Relaxed surfaces of CSn15H64 (P1)

Miller indices refer to the conventional cell with roughly a = 10.3 Å, b = 12.1 Å, c = 12.1 Å, alpha = 96.3°, beta = 110.7°, gamma = 110.5°. A slab's termination, or an adsorbate's site, needn't be the most stable one. Unless it was free, the lattice is the bulk crystal's, which may come from another functional.

A (1-11) slab (2 C, 128 H and 30 Sn atoms), relaxed in r2SCAN+rVV10 with the first 60 atoms held:
160
Lattice="12.4495 0 0 2.8273 15.3412 0 0 0 27.4188" pbc="T T F"
H 4.294 4.511 11.738
H 6.318 9.53 11.716
H 5.739 12.25 11.714
H 4.911 1.799 11.76
H 4.215 7.399 11.777
H 5.615 15.126 11.772
Sn 8.631 7.095 11.934
H 11.161 10.558 11.891
Sn 10.054 14.641 11.914
H 8.378 11.398 12.039
H 6.932 3.694 12.129
H 6.989 6.779 12.282
H 8.401 14.381 12.259
Sn 5.295 3.318 12.444
Sn 6.745 11.043 12.389
H 7.708 0.822 12.524
H 9.723 2.931 12.568
H 9.601 5.874 12.637
H 9.087 8.611 12.577
H 10.994 13.412 12.636
H 12.676 2.194 13.225
H 14.054 9.845 13.224
H 13.52 12.573 13.215
H 10.574 0.111 13.293
H 12.053 4.904 13.252
H 11.99 7.879 13.287
Sn 3.963 7.399 13.467
Sn 5.366 15.098 13.461
H 2.253 4.089 13.58
H 3.69 11.68 13.567
H 2.314 7.084 13.784
H 3.728 14.735 13.786
Sn 13.074 3.706 13.919
Sn 14.497 11.35 13.902
H 2.932 1.286 14.117
H 5.038 3.268 14.132
H 4.393 8.926 14.106
H 6.526 10.992 14.083
H 4.924 6.194 14.204
H 6.367 13.914 14.179
H 9.504 10.235 14.636
H 5.908 0.467 14.776
H 8.036 2.522 14.75
H 7.35 8.153 14.791
H 8.871 12.94 14.776
H 7.286 5.196 14.854
Sn 10.324 0.093 14.983
Sn 11.754 7.785 14.976
H 9.983 4.501 15.104
H 11.517 12.104 15.102
H 10.112 7.444 15.3
H 11.507 15.099 15.307
Sn 9.882 11.716 15.407
Sn 8.382 4.034 15.468
H 10.742 1.618 15.635
H 12.852 3.631 15.611
H 12.733 6.549 15.637
H 14.268 11.301 15.595
H 12.188 9.275 15.695
H 14.131 14.232 15.703
H 5.64 2.455 6.979
H 5.531 6.511 7.119
H 6.935 10.386 7.134
H 7.013 14.248 7.089
H 8.336 2.976 7.46
H 8.619 8.201 7.534
H 9.671 10.787 7.497
H 7.364 0.365 7.632
Sn 7.001 2.01 7.909
Sn 8.33 9.833 7.948
H 1.899 1.216 8.554
H 1.19 3.9 8.569
H 3.319 8.857 8.573
H 13.418 6.87 8.665
H 14.888 14.464 8.669
Sn 5.456 6.411 8.821
Sn 6.925 14.12 8.789
H 4.772 11.219 8.853
H 3.841 3.159 9.019
H 14.429 11.252 8.977
Sn 2.21 2.732 9.281
H 3.847 6.124 9.308
H 7.898 12.815 9.316
H 5.313 13.857 9.269
H 6.454 5.134 9.368
Sn 3.388 10.366 9.37
H 4.675 0.224 9.495
H 6.004 7.883 9.497
H 6.664 2.245 9.565
H 8.089 9.95 9.632
H 9.613 1.541 10.142
H 8.926 4.23 10.217
H 8.857 7.101 10.243
H 10.286 14.604 10.223
H 11.115 9.691 10.343
Sn 13.217 6.866 10.359
H 10.641 11.402 10.414
Sn 14.705 14.375 10.363
H 11.585 3.464 10.556
H 12.347 10.944 10.624
H 11.564 6.647 10.729
H 13.085 13.995 10.747
C 11.317 10.65 10.818
Sn 9.96 3.047 10.881
H 1.909 2.63 10.957
H 13.745 8.36 11
H 3.279 13.156 10.993
H 12.31 0.53 11.066
H 1.678 5.6 11.056
H 3.458 10.13 11.057
H 4.826 10.522 16.218
H 3.402 3.36 16.271
H 2.99 5.085 16.344
H 1.297 0.879 16.415
H 2.723 8.172 16.384
H 4.176 13.221 16.352
Sn 5.656 0.494 16.464
H 4.682 4.57 16.524
Sn 7.152 8.058 16.485
H 6.833 12.427 16.618
C 3.646 4.312 16.742
H 3.994 0.259 16.788
H 5.536 7.647 16.858
Sn 5.214 12.01 16.966
H 6.132 2.008 17.097
H 8.199 6.879 17.138
H 9.635 11.57 17.087
H 8.187 3.927 17.16
H 7.529 9.571 17.193
H 9.387 14.598 17.215
H 11.128 3.268 17.844
H 3.505 4.234 17.818
H 9.045 1.137 17.862
H 10.464 8.819 17.872
H 12.506 10.883 17.903
Sn 1.053 0.77 18.101
H 13.247 5.07 18.069
H 10.612 5.993 18.081
Sn 2.453 8.242 18.068
H 11.95 13.605 18.09
H 14.593 12.712 18.193
H 11.867 0.402 18.415
H 13.237 8.035 18.38
Sn 11.653 4.726 18.566
Sn 12.983 12.354 18.63
H 2.947 9.77 18.655
H 5.015 11.865 18.655
H 1.453 2.264 18.83
H 4.876 14.892 18.761
H 3.341 7.016 18.853
Sn 8.704 1.356 19.519
Sn 10.094 9.077 19.516
H 9.809 10.741 19.779
H 7.207 0.623 19.892
H 8.625 3.026 19.868
H 8.697 8.186 19.93
H 11.602 4.561 20.265
H 12.867 12.207 20.326
H 9.935 0.635 20.457
H 11.402 8.564 20.486

A (11-1) slab (2 C, 128 H and 30 Sn atoms), relaxed in r2SCAN+rVV10 with the first 75 atoms held:
160
Lattice="12.4576 0 0 -3.3987 15.2248 0 0 0 28.5663" pbc="T T F"
H 2.934 4.813 11.335
H 0.964 12.92 11.337
C 3.611 3.961 11.391
H 6.432 11.03 11.365
H 8.114 3.46 11.495
Sn 1.979 11.55 11.46
H 11.082 2.576 11.766
H 9.373 10.112 11.783
H 1.403 1.384 12.17
H -0.31 8.938 12.19
H 3.474 3.449 12.344
H 2.597 7.803 12.413
H 4.296 0.388 12.549
Sn 7.04 7.528 12.506
Sn 5.342 15.165 12.493
H 8.071 6.176 12.689
H 5.414 7.026 12.658
H 6.316 13.768 12.653
H 3.699 14.734 12.674
H 0.687 4.151 12.81
H 8.778 12.612 12.845
H 10.506 5.066 12.864
H -1.048 11.688 12.871
Sn 11.511 3.689 12.991
H 1.76 10.798 12.98
Sn 9.769 11.23 13.015
H 6.386 2.23 13.309
H 4.723 9.859 13.258
H 9.181 1.068 13.7
H 7.415 8.675 13.716
H 12.123 0.023 14.023
Sn 2.357 7.181 13.987
H 10.387 7.696 14.033
Sn 0.658 14.869 14.068
H 3.289 5.764 14.188
H 0.701 6.815 14.196
H 1.651 13.484 14.209
H -0.981 14.411 14.221
H 5.795 4.747 14.328
H 8.429 3.829 14.362
H 6.746 11.444 14.361
H 4.101 12.334 14.36
H 11.293 2.957 14.52
Sn 6.79 3.37 14.516
H 9.513 10.512 14.543
Sn 5.113 10.963 14.502
H 1.826 2.045 14.696
H 0.068 9.538 14.849
H 2.835 8.349 15.139
H 4.467 0.748 15.309
H 5.735 7.384 15.547
Sn 10.115 7.067 15.598
Sn 8.463 14.566 15.567
H 4.032 15.016 15.551
H 6.814 14.145 15.722
H 11.048 5.652 15.818
H 8.457 6.684 15.764
H 9.426 13.169 15.764
H 3.801 3.601 15.906
H 1.138 4.447 15.914
H 2.025 11.216 15.937
Sn 2.173 3.091 16.006
H 4.874 10.221 16.022
H -0.663 11.984 15.955
H 6.543 2.678 16.058
Sn 0.417 10.662 16.087
H 9.527 1.685 16.335
H 7.946 9.736 16.693
H 12.282 0.485 16.768
H 10.552 8.229 16.771
Sn 5.502 6.708 17.098
H 1.073 7.099 17.068
Sn 3.803 14.294 17.082
H -0.629 14.691 17.084
H 4.782 12.898 17.216
H -1.491 10.879 7.215
H -0.659 3.003 7.719
H 2.023 3.78 7.803
H 5.687 1.346 7.865
H 3.635 9.026 7.909
H 0.004 5.696 8.005
H -2.039 13.475 8.071
H 0.57 12.509 8.16
Sn -1.076 12.092 8.343
Sn 0.457 4.098 8.405
H 6.514 10.442 8.649
H 8.447 2.736 8.825
H 5.112 6.953 9.072
Sn 3.86 8.088 9.317
Sn 5.517 0.642 9.411
H 1.152 0.984 9.423
H -0.477 8.567 9.426
H 7.124 5.11 9.489
H 5.638 12.955 9.496
H 3.069 14.453 9.511
H 3.877 0.244 9.667
H 2.41 7.261 9.683
H 8.325 12.26 9.732
Sn 6.721 11.676 9.814
Sn 8.39 4.045 9.918
H 9.88 4.884 9.867
H -1.338 11.508 9.924
H 0.462 3.918 10.099
H 1.587 10.445 10.215
H 6.022 1.756 10.602
H 3.389 3.272 10.577
H 4.279 9.113 10.618
H 8.973 0.626 10.947
Sn -0.765 7.852 10.949
Sn 0.933 0.273 10.961
H 7.273 8.219 10.962
H 0.156 6.423 11.099
H 10.035 7.479 11.099
H -1.504 14.091 11.088
H 8.348 15.078 11.155
H 4.641 4.305 11.309
H 3.609 12.032 11.291
H 6.438 5.289 17.265
H 3.85 6.328 17.316
H 9.234 10.824 17.256
H 2.165 13.848 17.257
H 11.576 3.261 17.415
C 8.218 10.479 17.44
H 7.532 11.323 17.371
H 1.926 2.273 17.482
Sn 9.959 2.744 17.607
H 8.924 4.102 17.566
H 0.215 9.934 17.62
H 3.288 9.23 17.933
H 4.806 1.389 17.952
H 7.632 0.168 18.318
H 5.985 7.839 18.286
H 8.153 10.038 18.433
H 7.202 13.84 18.415
H 8.819 6.735 18.649
Sn 0.82 6.514 18.651
H -2.367 13.227 18.696
Sn -0.964 14.206 18.684
H 1.727 5.09 18.901
H -0.84 6.168 18.864
H 5.382 10.781 18.939
H 6.887 2.942 18.972
H 9.8 1.927 19.099
Sn 5.271 2.451 19.209
H 4.247 3.818 19.196
Sn 3.797 10.218 19.23
H 0.348 13.306 19.303
H 2.736 11.551 19.366
H 2.17 0.362 19.652
H 1.295 7.703 19.781
Sn 7.142 13.619 20.106
Sn 8.568 6.16 20.235
H 6.927 5.722 20.424
H 9.554 4.797 20.522
H 7.814 12.106 20.514
H 5.511 13.677 20.612
H 5.137 1.636 20.703
H 3.776 9.31 20.675
H 8.027 14.865 20.866
H 8.959 7.392 21.35

A (01-1) slab (2 C, 128 H and 30 Sn atoms), relaxed in r2SCAN+rVV10 with the first 88 atoms held:
160
Lattice="9.997 0 0 -1.7041 13.2127 0 0 0 32.3615" pbc="T T F"
H 0.845 8.509 11.52
H 7.885 11.801 11.488
H 6.682 1.935 11.594
H 3.711 5.134 11.568
H 2.168 0.038 12.017
H 9.26 3.321 11.997
H 6.328 6.612 12.025
H 3.454 9.961 12.011
H 8.197 8.885 12.32
H 4.04 2.163 12.486
H 1.098 5.482 12.499
H 5.288 12.147 12.469
Sn -0.165 8.974 12.817
Sn 6.952 12.274 12.838
Sn 5.683 2.337 12.919
Sn 2.755 5.628 12.896
H 9.011 0.684 13.242
H 3.092 7.264 13.259
H 0.184 10.584 13.27
H 5.965 3.961 13.382
H 1.375 2.263 13.721
H 8.42 5.531 13.712
H 5.493 8.808 13.697
H 2.574 12.156 13.696
H 0.095 7.926 14.14
H 6.045 1.31 14.235
H 3.109 4.644 14.246
H 7.316 11.258 14.164
H 8.511 2.903 14.663
H 5.535 6.206 14.733
H 2.601 9.538 14.68
H -0.257 12.905 14.81
Sn 2.962 11.171 15.038
Sn 1.802 1.34 15.093
Sn 8.803 4.543 15.051
Sn 5.878 7.848 15.057
H 3.47 1.519 15.413
H 0.459 4.73 15.443
H 7.543 8.012 15.41
H 4.63 11.31 15.384
H 8.181 0.313 15.937
H 2.339 6.914 15.924
H -0.584 10.23 15.927
H 0.9 1.891 16.437
H 4.895 3.903 16.421
H 7.831 4.993 16.382
H 4.949 8.37 16.392
H 2.045 11.673 16.389
H -0.283 7.253 16.838
H 5.572 0.634 16.902
H 6.799 10.571 16.864
H 3.209 4.09 16.959
Sn 1.371 7.387 17.249
Sn 7.232 0.802 17.271
C 4.253 4.17 17.26
Sn 8.457 10.696 17.264
H 7.554 2.442 17.626
H 4.461 5.196 17.564
H 1.709 9.015 17.649
H -1.192 12.318 17.678
H 2.965 0.686 18.139
H 4.443 3.497 18.095
H -0.02 3.976 18.096
H 6.9 7.197 18.076
H 4.139 10.597 18.098
H 1.712 6.38 18.585
H -1.195 9.67 18.587
H 5.911 13.04 18.621
H 0.021 1.367 19.1
H 6.983 4.617 19.136
H 4.131 7.97 19.054
H 1.244 11.263 19.091
Sn 0.386 3.002 19.44
Sn 7.351 6.258 19.432
Sn 4.505 9.595 19.433
Sn 1.6 12.89 19.475
H 9.03 6.429 19.707
H 2.058 3.147 19.761
H 6.172 9.709 19.793
H 3.26 13.014 19.87
H 6.869 2.064 20.304
H 3.912 5.356 20.273
H 1.005 8.703 20.379
H 8.031 11.902 20.352
H 2.355 0.167 20.809
H 9.478 3.516 20.795
H 6.488 6.805 20.801
H 3.583 10.089 20.782
H 5.108 3.419 7.101
H 2.203 6.721 7.121
H 8.294 0.069 7.272
H 5.569 0.201 7.884
H 2.48 3.56 8.021
H -0.443 6.846 7.993
H 7.479 9.657 8.116
H -0.925 10.449 8.06
Sn 4.119 3.791 8.442
Sn 1.182 7.148 8.422
Sn 7.148 0.509 8.46
C 8.228 10.193 8.697
H 7.307 2.171 8.813
H 1.381 8.807 8.773
H 4.363 5.419 8.891
H 7.79 11.102 9.106
H 2.582 0.437 9.282
H -0.185 3.858 9.312
H 6.877 7.1 9.331
H 3.995 10.419 9.304
H 8.569 9.561 9.515
H 4.522 2.767 9.747
H 1.593 6.217 9.791
H 5.719 12.808 9.873
H 9.82 1.229 10.238
H 6.915 4.486 10.312
H 3.974 7.817 10.3
H 0.98 11.075 10.343
Sn 0.185 2.852 10.64
Sn 1.329 12.72 10.642
Sn 7.254 6.122 10.676
Sn 4.361 9.444 10.659
H 3.007 12.9 10.921
H 1.851 2.967 11.004
H 8.918 6.272 11.042
H 6.029 9.559 11.01
H 4.23 2.433 21.115
H 1.313 5.685 21.245
H 8.372 8.921 21.305
H 5.422 12.234 21.292
Sn 5.865 2.505 21.613
Sn 2.975 5.81 21.625
Sn 0.024 9.097 21.719
Sn 7.078 12.393 21.682
H 9.106 0.819 22.051
H 6.217 4.105 22.103
H 3.319 7.431 22.051
H 0.308 10.723 22.169
H 1.517 2.458 22.494
H 8.578 5.76 22.491
H 5.675 9.086 22.544
H 2.699 12.335 22.533
H 6.123 1.435 22.916
H 3.334 4.79 22.947
H 0.401 8.072 23.032
H 7.441 11.423 23.04
H 8.739 3.153 23.478
H 5.831 6.472 23.51
H 2.906 9.721 23.483
H -0.077 13.074 23.513
Sn 1.931 1.507 23.848
Sn 9.007 4.801 23.836
Sn 6.084 8.117 23.887
Sn 3.11 11.369 23.877
H 3.589 1.716 24.203
H 0.661 5.04 24.205
H 7.728 8.361 24.287
H 4.74 11.654 24.306
H 0.998 1.993 25.193
H 8.054 5.247 25.181
H 5.108 8.548 25.22
H 2.098 11.765 25.194

A (1-20) slab (2 C, 128 H and 30 Sn atoms), relaxed in r2SCAN+rVV10 with the first 64 atoms held:
160
Lattice="11.9007 0 0 -3.2662 17.3442 0 0 0 26.4948" pbc="T T F"
Sn 7.8 6.148 11.1
Sn 7.009 10.481 11.108
Sn 8.644 1.805 11.194
Sn 6.224 14.852 11.185
H 2.954 5.81 11.345
H 2.073 10.161 11.399
H 1.251 14.481 11.413
H 3.564 1.493 11.488
H 4.315 8.539 11.746
H 5.165 4.175 11.821
H 6.433 6.938 11.762
H 3.524 12.908 11.79
H 2.551 17.218 11.775
H 7.294 2.548 11.936
H 5.688 11.251 11.873
H 4.848 15.584 11.884
H 8.644 5.327 12.336
H 7.923 9.633 12.277
H 9.57 0.991 12.374
H 7.079 13.978 12.378
Sn 3.84 4.977 12.546
Sn 3.018 9.314 12.543
Sn 4.543 0.649 12.607
Sn 2.201 13.659 12.571
H 11.032 3.53 12.761
H 10.215 7.844 12.764
H 9.323 12.193 12.794
H 0.649 5.827 13.228
H -0.199 10.161 13.224
H -1.025 14.478 13.182
H -3.125 17.026 13.184
H 2.844 3.817 13.31
H 2.059 8.135 13.328
H 1.26 12.462 13.35
H 0.333 16.827 13.424
H 1.09 1.145 13.536
H 5.185 1.761 13.734
H 4.405 6.095 13.707
H 3.615 10.418 13.703
H 2.772 14.778 13.729
C 0.444 0.379 13.965
Sn -0.331 4.628 13.953
Sn -1.167 8.956 13.955
Sn -1.997 13.304 13.955
H 6.623 4.263 14.21
H 5.795 8.592 14.182
H 4.944 12.922 14.243
H 4.155 17.296 14.195
H 11.462 0.854 14.392
H 6.448 15.727 14.484
H 8.904 2.708 14.604
H 8.052 7.005 14.595
H 7.222 11.35 14.596
H 10.226 5.388 14.69
H 9.379 9.701 14.684
H 8.592 14.089 14.718
H -2.284 17.189 14.746
H 0.565 3.783 15.136
H -0.263 8.126 15.143
H -1.078 12.463 15.126
Sn 5.163 16.487 15.313
Sn 7.564 3.441 15.374
Sn 6.714 7.751 15.353
Sn 5.908 12.102 15.391
H 4.292 2.353 7.028
H 2.787 10.902 7.017
H 1.873 15.311 7.017
H 5.938 4.563 7.441
H 6.77 0.176 7.491
H 4.339 13.174 7.464
H 3.412 7.41 7.636
Sn 4.927 3.418 8.202
Sn 3.337 12.003 8.199
Sn 2.469 16.372 8.215
H -0.78 7.24 8.428
H 4.634 8.422 8.442
H -1.52 11.554 8.394
H -2.371 15.924 8.409
H 0.008 2.87 8.477
C 3.741 7.818 8.589
H 1.44 5.624 8.914
H 2.001 12.779 8.926
H 2.296 1.375 9.022
H 3.644 4.228 8.988
H 2.952 8.442 9.009
H 0.711 10.006 9.012
H -0.139 14.37 9.025
H 1.161 17.177 8.964
H 3.959 7.004 9.277
H 5.821 2.529 9.353
H 4.22 11.164 9.395
H 3.332 15.48 9.388
Sn 0.122 6.432 9.633
Sn 0.913 2.108 9.708
Sn -0.676 10.77 9.655
Sn -1.542 15.107 9.66
H 7.292 5.036 9.909
H 6.459 9.392 9.916
H 5.761 13.807 9.918
H 8.109 0.688 10.017
H -2.553 13.894 10.316
H 9.591 3.008 10.436
H -0.877 5.29 10.42
H 8.809 7.326 10.384
H -1.677 9.584 10.37
H 7.985 11.676 10.372
H -0.039 0.908 10.464
H 7.241 16.083 10.569
H 0.688 7.569 10.774
H -0.211 11.913 10.834
H 1.394 3.267 10.866
H -1.116 16.216 10.885
H 2.866 2.106 15.538
H 0.566 14.831 15.56
H 2.125 6.319 15.673
H 1.341 10.753 15.665
H 6.635 2.223 16.132
H 5.753 6.552 16.099
H 3.561 8.665 16.145
H 1.884 17.245 16.059
H 4.977 10.905 16.179
H 4.262 15.325 16.182
H 4.439 4.297 16.251
H 2.804 13.036 16.331
H 9.071 0.291 16.404
H 8.105 4.556 16.549
H 7.262 8.853 16.537
H 6.485 13.221 16.544
Sn 0.745 16.123 16.661
Sn 3.353 3.109 16.827
H -0.763 16.906 16.846
Sn 2.554 7.478 16.852
Sn 1.764 11.817 16.93
H 8.002 15.783 17.041
H 9.544 7.108 17.131
H 10.237 2.822 17.2
H 8.651 11.461 17.174
H 0.558 1.152 17.367
H 1.997 3.89 17.51
H 1.148 8.236 17.455
H -1.031 9.807 17.495
H -1.765 14.065 17.547
H -0.171 5.434 17.559
H 0.359 12.555 17.562
H 4.121 2.163 18.026
H 3.381 6.713 18.135
H 2.557 10.95 18.169
H 1.265 15.521 18.172
Sn 11.205 1.894 18.257
Sn 10.434 6.255 18.312
Sn 9.571 10.568 18.302
Sn 8.86 14.953 18.261
H 10.247 0.695 19.005
H 8.583 9.385 19.036
H 9.419 5.126 19.092
H 7.816 13.883 19.084
H -2.385 16.078 19.367
H -0.027 2.911 19.454
H -0.849 7.353 19.465
H -1.719 11.619 19.5

A (10-1) slab (2 C, 128 H and 30 Sn atoms), relaxed in r2SCAN+rVV10 with the first 110 atoms held:
160
Lattice="11.5968 0 0 -4.8375 11.48 0 0 0 34.6354" pbc="T T F"
H 4.423 3.846 11.441
H 6.907 8.945 11.588
Sn 5.843 10.277 11.694
H -2.197 10.475 11.668
H 4.803 0.761 11.818
H 7.265 6.067 11.922
Sn 1.399 7.958 12.052
H 7.473 2.958 12.246
H -2.182 7.839 12.159
H 0.336 9.289 12.188
H -1.808 5.113 12.621
H 2.57 11.421 12.579
H 0.647 6.561 12.686
Sn 8.697 6.417 12.783
H 10.166 2.215 12.865
H 2.832 8.294 12.919
Sn 4.19 4.124 13.113
H 0.777 3.897 13.153
H 3.12 5.439 13.323
H 5.481 10.605 13.332
H 5.457 7.584 13.67
H 0.992 1.178 13.761
Sn -0.037 2.542 13.799
H 3.518 2.718 13.814
H 5.685 4.488 13.852
H -3.52 9.788 14.132
Sn 7.072 0.241 14.228
H 5.991 1.555 14.372
H 8.324 6.667 14.432
H -1.291 11.445 14.425
H 8.233 3.707 14.734
H 1.528 10.322 14.912
H 8.526 0.616 15.044
H -1.093 8.717 14.971
Sn -2.114 10.086 15.055
H -0.68 5.936 15.194
Sn 5.109 7.868 15.32
H -0.498 2.867 15.412
H 1.516 7.653 15.415
H 4.05 9.201 15.464
H 6.284 11.354 15.855
H 1.791 4.937 15.995
H 4.359 6.476 15.972
Sn 0.74 6.282 16.08
H 6.557 8.2 16.162
H 2.149 2.07 16.278
Sn 7.903 3.992 16.387
H 4.34 3.796 16.476
H 6.831 5.312 16.546
H -2.543 10.379 16.682
H 4.639 1.082 17.046
Sn 3.58 2.418 17.145
H 7.185 2.591 17.055
H 9.358 4.346 17.208
H 0.158 9.673 17.447
Sn 10.79 0.113 17.514
H -2.711 7.48 17.48
H 2.35 11.414 17.59
H 9.668 1.385 17.708
H 0.33 6.605 17.707
H 0.295 3.575 18.057
H 2.678 8.696 18.13
H 5.304 10.148 18.162
H 0.637 0.499 18.341
Sn 1.615 10.027 18.267
H 3.01 5.849 18.447
C -2.885 7.646 18.543
H 5.227 7.545 18.684
H 8.005 8.465 18.672
H 3.193 2.734 18.78
H 8.301 6.739 18.984
H -1.943 7.895 19.031
H -1.643 11.181 19.125
H 5.482 4.818 19.208
Sn 4.442 6.168 19.323
H 5.814 1.939 19.566
H 8.001 3.674 19.72
Sn -0.066 3.888 19.699
H -1.145 5.206 19.815
H 1.276 10.329 19.916
H 0.998 7.346 20.156
H 8.32 0.966 20.303
Sn 7.256 2.297 20.409
H -0.784 2.496 20.383
H 1.378 4.261 20.534
H 3.84 9.567 20.637
Sn -2.026 11.459 20.767
H 1.748 1.309 20.903
H 5.99 11.339 20.875
H 4.048 6.458 20.961
H 3.982 3.442 21.294
H 6.363 8.613 21.336
H -2.778 10.062 21.401
Sn 5.273 9.918 21.498
H 4.245 0.314 21.635
H 6.741 5.716 21.58
Sn 0.765 7.624 21.829
H -2.648 7.397 21.868
H 6.894 2.626 22.047
H -0.305 8.939 22.039
H 2.032 11.085 22.386
H 9.164 4.679 22.476
Sn 8.135 6.042 22.514
H 0.093 6.218 22.53
H 2.26 7.989 22.568
H 9.489 1.808 22.848
Sn 3.647 3.741 22.944
H 0.121 3.465 23.14
H 2.566 5.056 23.088
H 4.899 10.167 23.148
H -1.958 7.617 7.135
H 4.893 7.932 8.607
Sn -2.142 7.789 8.823
H 0.417 4.643 9.022
H 3.581 5.492 8.971
H -3.497 8.773 9.154
H 3.712 0.091 9.339
H 6.35 5.647 9.258
H -2.369 6.251 9.528
Sn 4.874 6.474 9.496
H -0.743 8.508 9.482
H 6.352 2.457 9.739
H 8.691 3.969 9.95
C 0.471 4.273 10.045
H 0.192 3.22 10.065
H 1.487 4.386 10.418
H 1.797 7.697 10.41
H 8.746 1.232 10.459
Sn 7.815 2.656 10.597
H -0.213 4.838 10.676
H 4.4 9.91 10.859
H 11.425 0.159 10.979
Sn 3.36 0.386 10.984
H 2.288 1.709 11.11
H 4.687 6.828 11.156
H 4.816 7.197 23.548
H 2.94 2.356 23.65
H 0.3 0.758 23.761
Sn -0.721 2.129 23.787
H 5.102 4.127 23.754
H 7.546 9.415 23.815
Sn 1.695 11.375 24.037
H 7.672 6.349 24.128
H -1.853 11.106 24.132
H 5.466 1.219 24.178
H 0.972 9.987 24.722
Sn -2.746 9.831 24.832
H 7.982 0.251 24.867
H -1.731 8.467 25.019
H -1.2 5.606 25.087
H 1.053 7.25 25.151
Sn 4.585 7.513 25.209
H 10.414 2.465 25.396
H 3.501 8.816 25.404
H 1.267 4.556 25.842
Sn 0.262 5.936 25.901
H 6.08 7.907 25.934
H 3.944 6.121 25.965
H -3.338 10.32 26.356
H -0.066 6.335 27.529

A (100) slab (2 C, 128 H and 30 Sn atoms), relaxed in r2SCAN+rVV10 with the first 100 atoms held:
160
Lattice="11.5968 0 0 -1.4127 11.8166 0 0 0 33.2126" pbc="T T F"
Sn 2.167 0.724 11.647
H 5.772 0.907 11.714
Sn 7.285 6.641 11.651
H -0.766 6.81 11.692
H 2.928 2.147 12.212
Sn 6.49 2.345 12.296
H 8.002 8.061 12.278
Sn -0.013 8.221 12.294
H 0.378 3.273 12.729
H 5.494 9.23 12.708
H 9.504 4.538 12.925
H 6.911 5.593 12.949
H 2.988 10.43 12.928
H 0.368 11.547 12.984
H 10.479 0.831 13.116
H 7.945 1.978 13.111
H 4.045 6.775 13.111
H 1.419 7.808 13.127
H 5.418 3.119 13.377
H -1.077 9.019 13.367
Sn 10.924 4.118 13.777
H 2.947 4.329 13.847
Sn 4.431 10.051 13.762
H 7.987 10.204 13.891
H 0.103 5.534 14.34
H 5.176 11.489 14.312
Sn 3.696 5.749 14.434
Sn 8.706 11.649 14.456
H 4.069 0.822 14.81
H 9.091 6.58 14.825
H 6.664 7.922 15.048
H 1.597 2.08 15.057
H 10.514 3.136 15.114
H 4.069 9.065 15.11
H 5.144 5.353 15.247
H 1.157 10.171 15.204
H 10.15 11.285 15.295
H 9.039 0.637 15.507
H 2.637 6.543 15.515
H 7.473 3.895 15.607
Sn 3.029 1.65 15.884
Sn 8.07 7.443 15.891
H 0.115 7.708 15.969
H 6.888 2.284 16.076
C 7.299 3.223 16.447
H 3.815 3.05 16.468
H 8.893 8.825 16.468
Sn 0.822 9.156 16.539
H 1.265 4.236 16.943
H 6.339 10.134 16.914
H 8.241 3.031 16.96
H 6.592 3.681 17.139
H 3.916 11.495 17.074
H 2.635 0.637 17.204
H 10.343 5.399 17.202
H 7.641 6.441 17.206
H 11.182 1.83 17.315
H 4.871 7.709 17.367
H 2.276 8.808 17.367
H -0.259 9.938 17.605
Sn 5.31 11.027 17.946
Sn 0.202 5.034 18.017
H 3.891 5.193 18.035
H 8.865 11.134 18.086
H 7.537 0.602 18.509
Sn 10.949 0.784 18.65
H 0.938 6.47 18.582
Sn 4.54 6.646 18.663
H 4.951 1.816 19.046
H 9.985 7.646 19.061
H 2.428 2.975 19.278
H 7.495 8.88 19.272
H 4.848 10.056 19.275
H 0.848 0.485 19.418
H -0.136 4.022 19.353
H 8.541 5.181 19.447
H 1.983 11.124 19.437
H 5.984 6.297 19.507
H 3.418 7.362 19.732
H 9.879 1.518 19.761
Sn 3.86 2.577 20.118
Sn 8.926 8.476 20.114
H 7.406 2.746 20.159
H 0.935 8.659 20.181
H 4.577 3.997 20.745
H 9.687 9.9 20.679
Sn 8.159 4.157 20.761
Sn 1.653 10.098 20.763
H 2.069 5.165 21.176
H 7.137 11.025 21.196
H 6.079 0.474 21.392
H 3.486 1.529 21.416
H -0.436 6.366 21.396
H 8.54 7.483 21.451
H 0.62 2.71 21.578
H 9.591 3.743 21.594
H 5.641 8.584 21.583
H 3.108 9.731 21.578
H 7.095 4.955 21.834
H 0.581 10.872 21.844
H 10.102 7.594 7.421
H 11.169 2.45 8.308
C 10.515 7.874 8.388
H 4.653 8.138 8.395
H -0.933 8.952 8.425
H 8.686 3.701 8.523
H -0.124 7.378 8.535
H 2.167 9.388 8.586
H 2.413 5.944 8.748
H 8.218 11.698 8.763
H 9.829 7.57 9.177
Sn 10.123 3.301 9.352
Sn 3.61 9.02 9.418
H 2.129 3.314 9.579
H 7.307 9.197 9.556
H 10.896 4.73 9.885
H 4.381 10.463 9.911
Sn 2.637 4.872 10.061
Sn 7.961 10.676 10.107
H 4.287 4.818 10.496
H 8.371 5.875 10.58
H 1.812 11.722 10.587
H 9.748 2.33 10.707
H 0.734 1.133 10.815
H 5.852 7.046 10.82
H 3.244 8.082 10.8
H 9.445 10.379 10.896
H 6.812 3.371 10.968
H 0.375 9.251 10.989
H 6.875 11.418 11.194
H 1.712 5.406 11.389
Sn 7.504 0.065 22.239
Sn 1.002 5.981 22.23
H 11.137 0.244 22.292
H 4.594 6.117 22.333
H 8.281 1.485 22.788
H 1.745 7.414 22.792
Sn 0.282 1.665 22.889
Sn 5.312 7.557 22.912
H 5.705 2.759 23.258
H -0.73 8.697 23.362
H 3.16 3.842 23.587
H 0.631 4.991 23.572
H 5.685 10.917 23.589
H 1.734 1.259 23.688
H 6.769 7.18 23.715
H 8.299 9.733 23.683
H 9.307 6.018 23.763
H 10.819 2.432 23.987
H 4.243 8.324 23.998
Sn 4.606 3.416 24.386
Sn 9.781 9.415 24.465
H 8.246 3.589 24.618
H 5.286 4.812 25.098
Sn 8.951 5.059 25.131
H -1.157 10.877 25.053
H 4.274 2.261 25.598
H 9.522 8.358 25.781
H 10.393 4.74 25.987
H 7.858 5.888 26.145
